Relaxed structures: Fm-3m VN(100) on Im-3m Fe(100)

1 cell of VN(100) on 1 of Fe(100), with [01-1] along [001]; the film is strained by −1.5% and −1.5% in the plane and +1.1% along its normal. The learned potential PET-MAD placed the film on the substrate, for up to three pairs of terminations. DFT then relaxed up to 6 Å on each side of the interface, with the rest of the substrate held and the rest of the film rigid, and the same atoms of each slab alone.

The interface (9 Fe, 6 N and 6 V atoms), relaxed in r2SCAN+rVV10:
21
Lattice="2.855 0 0 0 2.855 0 0 0 38.4" pbc="T T F"
Fe 0 0 7.373
Fe 1.427 1.427 8.801
Fe 0 0 10.228
Fe 1.427 1.427 11.656
Fe 0 0 13.083
Fe 1.427 1.43 14.502
Fe 0 0.006 15.932
Fe 1.427 1.439 17.345
Fe 0 0.015 18.754
V 1.427 1.447 20.547
N 0 0.019 20.676
N 1.427 1.447 22.683
V 0 0.017 22.78
V 1.427 1.454 24.838
N 0 0.025 24.874
V 0 0.024 26.976
N 1.428 1.451 26.976
N 0.003 0.02 29.019
V 1.428 1.447 29.153
V 0 0.025 30.956
N 1.431 1.454 31.221

The strained slab of Fm-3m VN(100) alone (6 N and 6 V atoms), relaxed in r2SCAN+rVV10:
12
Lattice="2.855 0 0 0 2.855 0 0 0 24" pbc="T T F"
N 2.854 0.109 6.659
V 1.425 1.537 6.938
V 0.005 0.11 8.752
N 1.432 1.537 8.882
N 0.001 0.11 10.917
V 1.43 1.536 11.068
V 0.001 0.115 13.029
N 1.428 1.542 13.029
N 0.003 0.111 15.072
V 1.428 1.538 15.206
V 0 0.116 17.009
N 1.431 1.545 17.274
